Relaxed crystal structures

Pb2TeS (R-3m), relaxed in r2SCAN+rVV10:
{"group": "R-3m", "cell": {"a": 4.4, "c": 21.5}, "sites": [["Pb", "6c", 0, 0, 0.2414], ["Te", "3a", 0, 0, 0], ["S", "3b", 0, 0, 0.5]]}

SrPb3S4 (R-3m), relaxed in r2SCAN+rVV10:
{"group": "R-3m", "cell": {"a": 4.221, "c": 41.382}, "sites": [["Sr", "3a", 0, 0, 0], ["Pb", "3b", 0, 0, 0.5], ["Pb", "6c", 0, 0, 0.2494], ["S", "6c", 0, 0, 0.1253], ["S", "6c", 0, 0, 0.3749]]}

Pb4SeS3 (R-3m), relaxed in r2SCAN+rVV10:
{"group": "R-3m", "cell": {"a": 4.24, "c": 41.56}, "sites": [["Pb", "6c", 0, 0, 0.1258], ["Pb", "6c", 0, 0, 0.3773], ["Se", "3a", 0, 0, 0], ["S", "3b", 0, 0, 0.5], ["S", "6c", 0, 0, 0.2485]]}

Na2Pb3S4 (C2/m), relaxed in r2SCAN+rVV10:
{"group": "C2/m", "cell": {"a": 13.808, "b": 4.225, "c": 10.81, "beta": 129.56}, "sites": [["Na", "4i", 0.3643, 0, 0.6407], ["Pb", "2a", 0, 0, 0], ["Pb", "4i", 0.1726, 0, 0.7784], ["S", "4i", 0.2471, 0, 0.3223], ["S", "4i", 0.3948, 0, 0.079]]}

Na2Pb3S4 (C2/c), relaxed in r2SCAN+rVV10:
{"group": "C2/c", "cell": {"a": 19.551, "b": 8.253, "c": 7.028, "beta": 90.11}, "sites": [["Na", "8f", 0.3267, 0.8929, 0.9102], ["Pb", "4e", 0, 0.3902, 0.25], ["Pb", "8f", 0.1641, 0.8462, 0.5623], ["S", "8f", 0.2471, 0.8572, 0.262], ["S", "8f", 0.4145, 0.8968, 0.5974]]}

Na2Pb3S4 (C2/c), relaxed in r2SCANh:
{"group": "C2/c", "cell": {"a": 19.578, "b": 8.548, "c": 7.134, "beta": 90.27}, "sites": [["Na", "8f", 0.324, 0.8964, 0.9041], ["Pb", "4e", 0, 0.4014, 0.25], ["Pb", "8f", 0.1638, 0.8376, 0.5582], ["S", "8f", 0.2467, 0.8526, 0.2653], ["S", "8f", 0.4128, 0.9024, 0.5906]]}

Pb5Bi2S8 (P-3m1), relaxed in r2SCAN+rVV10:
{"group": "P-3m1", "cell": {"a": 4.133, "c": 26.532}, "sites": [["Pb", "1a", 0, 0, 0], ["Pb", "2d", "1/3", "2/3", 0.1319], ["Pb", "2d", "1/3", "2/3", 0.7359], ["Bi", "2c", 0, 0, 0.3985], ["S", "2c", 0, 0, 0.1978], ["S", "2d", "1/3", "2/3", 0.3296], ["S", "2d", "1/3", "2/3", 0.5506], ["S", "2d", "1/3", "2/3", 0.9341]]}

Pb5Bi2S8 (Cmcm), relaxed in r2SCAN+rVV10:
{"group": "Cmcm", "cell": {"a": 4.096, "b": 13.68, "c": 27.931}, "sites": [["Pb", "4c", 0, 0.565, 0.25], ["Pb", "8f", 0, 0.365, 0.0336], ["Pb", "8f", 0, 0.0897, 0.0995], ["Bi", "8f", 0, 0.8161, 0.1654], ["S", "4a", 0, 0, 0], ["S", "8f", 0, 0.7255, 0.0677], ["S", "8f", 0, 0.4433, 0.1325], ["S", "8f", 0, 0.182, 0.1886], ["S", "4c", 0, 0.9153, 0.25]]}

Pb5Bi2S8 (C2/m), relaxed in r2SCAN+rVV10:
{"group": "C2/m", "cell": {"a": 13.738, "b": 4.102, "c": 27.911, "beta": 92.24}, "sites": [["Pb", "4i", 0.5575, 0, 0.2395], ["Pb", "4i", 0.3668, 0, 0.0326], ["Pb", "4i", 0.3625, 0, 0.4664], ["Pb", "4i", 0.0962, 0, 0.0989], ["Pb", "4i", 0.0806, 0, 0.3988], ["Bi", "4i", 0.8258, 0, 0.1665], ["Bi", "4i", 0.8013, 0, 0.3362], ["S", "2a", 0, 0, 0], ["S", "2c", 0, 0, 0.5], ["S", "4i", 0.7276, 0, 0.0633], ["S", "4i", 0.7224, 0, 0.4286], ["S", "4i", 0.461, 0, 0.1382], ["S", "4i", 0.4308, 0, 0.3715], ["S", "4i", 0.199, 0, 0.1878], ["S", "4i", 0.1705, 0, 0.3105], ["S", "4i", 0.9159, 0, 0.2523]]}

SrPb3S4 (Pm-3m), relaxed in r2SCAN+rVV10:
{"group": "Pm-3m", "cell": {"a": 5.963}, "sites": [["Sr", "1a", 0, 0, 0], ["Pb", "3c", 0, 0.5, 0.5], ["S", "1b", 0.5, 0.5, 0.5], ["S", "3d", 0.5, 0, 0]]}
